Relaxed crystal structures

LiIn3As2Se2 (P-4m2), relaxed in r2SCAN:
{"group": "P-4m2", "cell": {"a": 4.266, "c": 12.033}, "sites": [["Li", "1a", 0, 0, 0], ["In", "1d", 0, 0, 0.5], ["In", "2f", 0.5, 0.5, 0.244], ["As", "2g", 0, 0.5, 0.3718], ["Se", "2g", 0, 0.5, 0.8835]]}

BaIn2Se4 (I422), relaxed in r2SCAN:
{"group": "I422", "cell": {"a": 8.134, "c": 6.748}, "sites": [["Ba", "2a", 0, 0, 0], ["In", "4c", 0, 0.5, 0], ["Se", "8j", 0.1732, 0.6732, 0.25]]}

SrIn2Se4 (I422), relaxed in r2SCAN:
{"group": "I422", "cell": {"a": 7.87, "c": 6.709}, "sites": [["Sr", "2a", 0, 0, 0], ["In", "4c", 0, 0.5, 0], ["Se", "8j", 0.1795, 0.6795, 0.25]]}
